Relaxed crystal structures

CaTiF6 (R-3), relaxed in r2SCAN+rVV10:
{"group": "R-3", "cell": {"a": 5.185, "c": 14.589}, "sites": [["Ti", "3a", 0, 0, 0], ["Ca", "3b", 0, 0, 0.5], ["F", "18f", 0.2881, 0.2974, 0.0748]]}

CaZnF4 (C2/c), relaxed in r2SCAN+rVV10:
{"group": "I2/a", "cell": {"a": 5.33, "b": 10.877, "c": 5.129, "beta": 95.25}, "sites": [["Zn", "4e", 0.25, 0.1512, 0], ["Ca", "4e", 0.25, 0.6173, 0], ["F", "8f", 0.4996, 0.2205, 0.7795], ["F", "8f", 0.4083, 0.0376, 0.2559]]}

TlCaF3 (Imma), relaxed in r2SCAN+rVV10:
{"group": "Imma", "cell": {"a": 6.201, "b": 8.758, "c": 6.282}, "sites": [["Tl", "4e", 0, 0.25, 0.49], ["Ca", "4a", 0, 0, 0], ["F", "4e", 0, 0.25, 0.934], ["F", "8g", 0.25, 0.04, 0.25]]}

TlCaF3 (C2/m), relaxed in r2SCAN+rVV10:
{"group": "I2/m", "cell": {"a": 6.211, "b": 8.75, "c": 6.276, "beta": 90.62}, "sites": [["Tl", "4i", 0.744, 0, 0.241], ["Ca", "4e", 0.25, 0.25, 0.25], ["F", "4i", 0.7253, 0, 0.6858], ["F", "4g", 0, 0.7963, 0], ["F", "4h", 0.5, 0.7808, 0]]}

CaSn3F8 (Ia-3), relaxed in r2SCAN+rVV10:
{"group": "Ia-3", "cell": {"a": 11.902}, "sites": [["Ca", "8a", 0, 0, 0], ["Sn", "24d", 0.2308, 0, 0.25], ["F", "48e", 0.4417, 0.1445, 0.3947], ["F", "16c", 0.1675, 0.1675, 0.1675]]}

Tl2CaF4 (Pbca), relaxed in r2SCAN+rVV10:
{"group": "Pbca", "cell": {"a": 6.032, "b": 6.04, "c": 14.5}, "sites": [["Ca", "4a", 0, 0, 0], ["Tl", "8c", 0.0083, 0.0301, 0.3421], ["F", "8c", 0.1806, 0.319, 0.0115], ["F", "8c", 0.9361, 0.9791, 0.1525]]}

CaGe2F6 (P21/c), relaxed in r2SCAN+rVV10:
{"group": "P2_1/n", "cell": {"a": 5.399, "b": 9.106, "c": 7.18, "beta": 94.23}, "sites": [["Ca", "2a", 0, 0, 0], ["Ge", "4e", 0.5542, 0.3001, -0.022], ["F", "4e", 0.7594, 0.1745, 0.8538], ["F", "4e", 0.3263, 0.1495, 0.9847], ["F", "4e", 0.906, 0.1355, 0.2482]]}

Ca2TiV2F18 (P-1), relaxed in r2SCAN:
{"group": "P-1", "cell": {"a": 9.113, "b": 9.264, "c": 5.325, "alpha": 103.95, "beta": 61.15, "gamma": 124.66}, "sites": [["Ti", "1a", 0, 0, 0], ["V", "2i", 0.3602, 0.679, -0.0189], ["Ca", "2i", 0.1163, 0.2729, 0.5128], ["F", "2i", 0.1271, 0.0224, 0.2155], ["F", "2i", 0.9111, 0.1315, 0.2803], ["F", "2i", 0.789, 0.7921, 0.2191], ["F", "2i", 0.4503, 0.7996, 0.229], ["F", "2i", 0.1535, 0.7083, 0.1543], ["F", "2i", 0.2081, 0.4836, 0.2186], ["F", "2i", 0.2531, 0.5327, 0.738], ["F", "2i", 0.5518, 0.6302, 0.8024], ["F", "2i", 0.4965, 0.8572, 0.7505]]}

CaTeF6 (P1), relaxed in r2SCAN:
{"group": "P1", "cell": {"a": 5.908, "b": 6.902, "c": 6.575, "alpha": 47.8, "beta": 40.38, "gamma": 46.43}, "sites": [["Te", "1a", 0.021, 0.019, 0.997], ["Ca", "1a", 0.5188, 0.556, 0.4694], ["F", "1a", 0.3776, 0.1643, 0.7938], ["F", "1a", 0.6883, 0.328, 0.1593], ["F", "1a", 0.0537, 0.8167, 0.383], ["F", "1a", 0.5372, 0.9572, 0.3453], ["F", "1a", 0.0279, 0.6479, 0.9579], ["F", "1a", 0.8463, 0.3229, 0.6909]]}

CaTeF6 (P1), relaxed in r2SCAN+rVV10:
{"group": "P1", "cell": {"a": 5.953, "b": 6.81, "c": 6.533, "alpha": 46.15, "beta": 40.04, "gamma": 45.14}, "sites": [["Te", "1a", 0.021, 0.019, 0.997], ["Ca", "1a", 0.5201, 0.5619, 0.4578], ["F", "1a", 0.3771, 0.1558, 0.8127], ["F", "1a", 0.6846, 0.3455, 0.1502], ["F", "1a", 0.0259, 0.8089, 0.4095], ["F", "1a", 0.5313, 0.9732, 0.3345], ["F", "1a", 0.0331, 0.6606, 0.9475], ["F", "1a", 0.8485, 0.3392, 0.6759]]}

CaPoF6 (P1), relaxed in r2SCAN:
{"group": "P1", "cell": {"a": 6.152, "b": 6.69, "c": 6.389, "alpha": 48, "beta": 40.95, "gamma": 47.76}, "sites": [["Po", "1a", 0.021, 0.019, 0.997], ["Ca", "1a", 0.5029, 0.5679, 0.474], ["F", "1a", 0.3871, 0.1557, 0.8081], ["F", "1a", 0.6989, 0.377, 0.1347], ["F", "1a", 0.0564, 0.7896, 0.4179], ["F", "1a", 0.5144, 0.9513, 0.4182], ["F", "1a", 0.0277, 0.6763, 0.9805], ["F", "1a", 0.8178, 0.3168, 0.691]]}

CaPoF6 (R-3), relaxed in r2SCAN+rVV10:
{"group": "R-3", "cell": {"a": 5.328, "c": 16.075}, "sites": [["Po", "3a", 0, 0, 0], ["Ca", "3b", 0, 0, 0.5], ["F", "18f", 0.3161, 0.3276, 0.0799]]}
